Relaxed structures: P63/mmc Zr(10-10) on Pna21 CdP2(010)

3 cells of Zr(10-10) on 1 of CdP2(010), with [0001] along [001]; the film is strained by +2.2% and +0.6% in the plane and −1.0% along its normal. The learned potential PET-MAD placed the film on the substrate, for up to three pairs of terminations. DFT then relaxed up to 6 Å on each side of the interface, with the rest of the substrate held and the rest of the film rigid, and the same atoms of each slab alone.

The interface (Cd14P28Zr30), relaxed in r2SCAN+rVV10:
72
Lattice="5.1701 0 0 0 9.9192 0 0 0 44.8" pbc="T T F"
Cd 5.036 1.208 6.845
P 3.156 9.587 7.267
P 1.864 1.167 8.326
P 4.423 8.567 8.726
Cd 2.388 3.349 9.493
P 0.7 9.915 9.77
P 0.666 5.179 9.887
Cd 2.645 8.373 10.598
P 4.42 3.811 10.939
P 1.766 6.155 11.494
Cd 5.155 1.514 11.747
P 3.342 4.927 12.455
P 3.357 9.857 12.668
Cd 0.003 6.48 13.353
P 1.79 1.186 13.577
P 4.375 8.733 14.212
Cd 2.588 3.439 14.436
P 0.772 0.062 15.12
P 0.772 5.022 15.37
Cd 2.588 8.398 16.055
P 4.375 3.774 16.278
P 1.79 6.145 16.913
Cd 0.003 1.521 17.137
P 3.357 4.897 17.822
P 3.357 9.857 18.071
Cd 0.003 6.48 18.756
P 1.79 1.186 18.979
P 4.375 8.733 19.614
Cd 2.588 3.439 19.838
P 0.791 0.076 20.567
P 0.841 5.104 20.669
P 4.616 3.62 21.395
Cd 2.715 8.604 21.711
P 1.899 5.965 22.353
Cd 0.478 1.662 22.733
P 3.352 4.432 22.949
P 2.809 2.404 23.666
P 3.213 9.544 24.403
Cd 5.139 5.5 24.513
P 0.233 9.641 24.49
Cd 2.094 7.196 24.731
Zr 2.696 4.206 25.556
Zr 4.231 1.595 26.117
Zr 4.379 7.948 26.376
Zr 1.656 9.565 26.751
P 1.625 2.245 26.991
Zr 0.082 4.467 27.278
Zr 1.764 6.474 27.525
Zr 3.135 3.478 28.865
Zr 3.6 0.065 28.968
Zr 3.88 6.807 29.227
Zr 0.698 1.839 29.557
Zr 1.065 8.477 29.873
Zr 0.916 5.042 30.13
Zr 3.508 1.802 31.796
Zr 3.508 5.108 31.796
Zr 3.508 8.415 31.796
Zr 0.923 0.153 32.676
Zr 0.923 3.459 32.676
Zr 0.923 6.766 32.676
Zr 3.506 0.145 34.592
Zr 3.506 3.452 34.592
Zr 3.506 6.758 34.592
Zr 0.918 1.799 35.377
Zr 0.918 5.105 35.377
Zr 0.918 8.412 35.377
Zr 3.508 1.794 37.243
Zr 3.508 5.101 37.243
Zr 3.508 8.407 37.243
Zr 0.921 0.142 37.961
Zr 0.921 3.449 37.961
Zr 0.921 6.755 37.961

The strained slab of P63/mmc Zr(10-10) alone (Zr30), relaxed in r2SCAN+rVV10:
30
Lattice="5.1701 0 0 0 9.9192 0 0 0 25.6" pbc="T T F"
Zr 3.813 1.771 6.925
Zr 3.813 5.077 6.925
Zr 3.813 8.383 6.925
Zr 1.23 0.118 7.749
Zr 1.23 3.424 7.749
Zr 1.23 6.731 7.749
Zr 3.816 0.117 9.605
Zr 3.816 3.423 9.605
Zr 3.816 6.73 9.605
Zr 1.231 1.771 10.46
Zr 1.231 5.078 10.46
Zr 1.231 8.384 10.46
Zr 3.817 1.769 12.361
Zr 3.817 5.075 12.361
Zr 3.817 8.381 12.361
Zr 1.232 0.12 13.24
Zr 1.232 3.426 13.24
Zr 1.232 6.733 13.24
Zr 3.815 0.112 15.156
Zr 3.815 3.419 15.156
Zr 3.815 6.725 15.156
Zr 1.227 1.766 15.941
Zr 1.227 5.072 15.941
Zr 1.227 8.378 15.941
Zr 3.817 1.761 17.808
Zr 3.817 5.068 17.808
Zr 3.817 8.374 17.808
Zr 1.23 0.109 18.526
Zr 1.23 3.415 18.526
Zr 1.23 6.722 18.526
